Relaxed structures: Pmmn CuTe(001) on P63mc AlN(10-10)

6 cells of CuTe(001) on 5 of AlN(10-10), with [010] along [2-423]; the film is strained by +1.6% and −0.7% in the plane and −0.9% along its normal. The learned potential PET-MAD placed the film on the substrate, for up to three pairs of terminations. DFT then relaxed up to 6 Å on each side of the interface, with the rest of the substrate held and the rest of the film rigid, and the same atoms of each slab alone.

The interface (70 Al, 24 Cu, 70 N and 24 Te atoms), relaxed in r2SCAN+rVV10:
188
Lattice="-6.2031 4.9718 0 -3.1016 -9.9436 0 0 0 44.8" pbc="T T F"
N -6.205 -6.856 7.242
N -3.103 -6.856 7.242
N -6.205 -1.884 7.242
N -3.103 -1.884 7.242
N -6.205 3.088 7.242
Al -6.206 -5.106 7.438
Al -3.104 -5.106 7.438
Al -6.206 -0.134 7.438
Al -3.104 -0.134 7.438
Al -6.206 4.838 7.438
Al -4.653 -7.439 8.008
Al -7.755 -2.468 8.008
Al -4.653 -2.468 8.008
Al -1.552 -2.468 8.008
Al -4.653 2.504 8.008
N -7.757 -4.367 8.071
N -4.655 -4.367 8.071
N -1.553 -4.367 8.071
N -4.655 0.605 8.071
N -1.553 0.605 8.071
N -4.654 -6.879 9.881
Al -7.755 -4.994 9.917
Al -4.654 -4.994 9.917
N -7.755 -1.907 9.881
N -4.654 -1.907 9.881
N -1.552 -1.907 9.881
Al -7.755 -0.022 9.917
Al -4.654 -0.022 9.917
Al -1.552 -0.023 9.917
N -4.654 3.065 9.881
N -3.103 -9.357 10.768
Al -6.204 -7.454 10.764
Al -3.103 -7.454 10.764
N -6.205 -4.386 10.768
N -3.103 -4.386 10.768
Al -6.204 -2.482 10.764
Al -3.103 -2.482 10.764
N -6.205 0.586 10.768
N -3.103 0.586 10.768
Al -6.204 2.49 10.764
N -6.203 -6.878 12.562
N -3.102 -6.878 12.562
Al -6.203 -4.98 12.562
Al -3.102 -4.98 12.562
N -6.203 -1.906 12.562
N -3.102 -1.906 12.562
Al -6.203 -0.008 12.562
Al -3.102 -0.008 12.562
N -6.203 3.066 12.562
Al -6.203 4.963 12.562
Al -4.652 -7.466 13.457
N -7.754 -4.392 13.457
N -4.652 -4.392 13.457
N -1.551 -4.392 13.457
Al -7.754 -2.494 13.457
Al -4.652 -2.494 13.457
Al -1.551 -2.494 13.457
N -4.652 0.58 13.457
N -1.551 0.58 13.457
Al -4.652 2.478 13.457
N -4.652 -6.878 15.248
Al -7.754 -4.98 15.248
Al -4.652 -4.98 15.248
N -7.754 -1.906 15.248
N -4.652 -1.906 15.248
N -1.551 -1.906 15.248
Al -7.754 -0.008 15.248
Al -4.652 -0.008 15.248
Al -1.551 -0.008 15.248
N -4.652 3.066 15.248
N -3.102 -9.364 16.143
Al -3.102 -7.466 16.143
N -6.203 -4.392 16.143
N -3.102 -4.392 16.143
Al -6.203 -2.494 16.143
Al -3.102 -2.494 16.143
N -6.203 0.58 16.143
N -3.102 0.58 16.143
Al -6.203 2.478 16.143
Al -3.102 2.478 16.143
N -6.203 -6.878 17.934
N -3.102 -6.878 17.934
Al -6.203 -4.98 17.934
Al -3.102 -4.98 17.934
N -6.203 -1.906 17.934
N -3.102 -1.906 17.934
Al -6.203 -0.008 17.934
Al -3.102 -0.008 17.934
N -6.203 3.066 17.934
Al -6.203 4.963 17.934
Al -4.652 -7.466 18.829
N -7.754 -4.392 18.829
N -4.652 -4.392 18.829
N -1.551 -4.392 18.829
Al -7.754 -2.494 18.829
Al -4.652 -2.494 18.829
Al -1.551 -2.494 18.829
N -4.652 0.58 18.829
N -1.551 0.58 18.829
Al -4.652 2.478 18.829
N -4.646 -6.872 20.625
Al -7.756 -4.97 20.628
Al -4.652 -4.97 20.628
Al -1.552 -4.97 20.627
N -7.76 -1.899 20.625
N -4.652 -1.901 20.627
N -1.546 -1.899 20.625
Al -4.652 0.002 20.629
Al -1.549 0.002 20.627
N -4.658 3.071 20.627
N -3.103 -9.361 21.509
Al -3.1 -7.474 21.505
N -6.204 -4.384 21.499
N -3.101 -4.39 21.508
Al -6.212 -2.5 21.485
Al -3.093 -2.503 21.485
N -6.205 0.586 21.501
N -3.099 0.584 21.501
Al -6.207 2.471 21.504
Al -3.101 2.47 21.478
N -6.198 -6.835 23.288
N -3.102 -6.847 23.349
Al -6.213 -4.941 23.349
N -6.215 -1.865 23.311
N -3.09 -1.869 23.309
Al -6.215 0.034 23.347
N -6.212 3.097 23.35
Al -3.103 -9.917 23.359
Al -3.09 -4.948 23.362
Al -3.094 0.026 23.353
Al -4.654 -2.576 23.935
Al -4.668 -7.558 24
Al -4.635 2.403 24.005
N -7.755 -4.363 24.128
N -1.55 -4.37 24.147
N -4.656 -4.336 24.108
Al -7.747 -2.58 24.071
Al -1.561 -2.59 24.07
N -4.65 0.628 24.097
N -1.552 0.619 24.139
Te -3.175 -9.766 26.93
Te -6.282 -7.242 26.933
Te -5.35 0.101 26.933
Te -4.094 -4.767 26.964
Te -2.173 -2.326 26.99
Te -7.309 -2.238 27.022
Cu -4.763 -8.485 28.58
Cu -7.806 -6.053 28.609
Cu -5.727 -3.497 28.609
Cu -3.722 -1.104 28.626
Cu -2.622 -6.061 28.746
Cu -6.837 1.464 28.655
Cu -5.163 -5.925 29.121
Cu -8.444 -3.663 29.13
Cu -1.025 -0.929 29.13
Cu -4.302 1.333 29.066
Cu -3.276 -3.682 29.243
Cu -6.177 -0.908 29.242
Te -3.742 -7.325 30.781
Te -6.803 -4.81 30.768
Te -4.716 -2.289 30.833
Te -2.682 0.202 30.759
Te -5.751 2.684 30.763
Te -1.604 -4.758 30.875
Te -3.181 -9.755 33.986
Te -6.283 -7.269 33.986
Te -4.215 -4.783 33.986
Te -7.317 -2.297 33.986
Te -2.147 -2.297 33.986
Te -5.249 0.188 33.986
Cu -4.722 -8.503 35.644
Cu -7.823 -6.017 35.644
Cu -2.654 -6.017 35.644
Cu -5.756 -3.531 35.644
Cu -3.688 -1.046 35.644
Cu -6.79 1.44 35.644
Cu -5.245 -6.023 36.135
Cu -8.346 -3.537 36.135
Cu -3.177 -3.537 36.135
Cu -6.279 -1.052 36.135
Cu -1.109 -1.052 36.135
Cu -4.211 1.434 36.135
Te -3.701 -7.271 37.801
Te -6.803 -4.785 37.801
Te -1.634 -4.785 37.801
Te -4.735 -2.299 37.801
Te -2.668 0.187 37.801
Te -5.769 2.673 37.801

The strained slab of Pmmn CuTe(001) alone (24 Cu and 24 Te atoms), relaxed in r2SCAN+rVV10:
48
Lattice="-6.2031 4.9718 0 -3.1016 -9.9436 0 0 0 24" pbc="T T F"
Te -3.187 -9.738 6.653
Te -6.288 -7.252 6.655
Te -4.222 -4.77 6.651
Te -7.324 -2.282 6.653
Te -2.157 -2.284 6.652
Te -5.257 0.202 6.651
Cu -4.733 -8.492 8.326
Cu -7.838 -6.012 8.324
Cu -2.666 -6.011 8.322
Cu -5.759 -3.512 8.32
Cu -3.7 -1.037 8.323
Cu -6.798 1.456 8.323
Cu -5.25 -6.005 8.808
Cu -8.354 -3.527 8.808
Cu -3.182 -3.524 8.808
Cu -6.282 -1.03 8.808
Cu -1.117 -1.035 8.806
Cu -4.221 1.444 8.807
Te -3.701 -7.251 10.47
Te -6.804 -4.767 10.469
Te -1.638 -4.769 10.468
Te -4.743 -2.287 10.47
Te -2.671 0.204 10.467
Te -5.772 2.692 10.469
Te -3.194 -9.739 13.535
Te -6.295 -7.254 13.535
Te -4.228 -4.768 13.535
Te -7.329 -2.282 13.535
Te -2.16 -2.282 13.535
Te -5.262 0.204 13.535
Cu -4.734 -8.488 15.192
Cu -7.836 -6.002 15.192
Cu -2.667 -6.002 15.192
Cu -5.768 -3.516 15.192
Cu -3.7 -1.03 15.192
Cu -6.802 1.456 15.192
Cu -5.257 -6.008 15.683
Cu -8.359 -3.522 15.683
Cu -3.19 -3.522 15.683
Cu -6.291 -1.036 15.683
Cu -1.122 -1.036 15.683
Cu -4.223 1.45 15.683
Te -3.714 -7.255 17.349
Te -6.815 -4.769 17.349
Te -1.646 -4.769 17.349
Te -4.748 -2.283 17.349
Te -2.68 0.203 17.349
Te -5.782 2.689 17.349
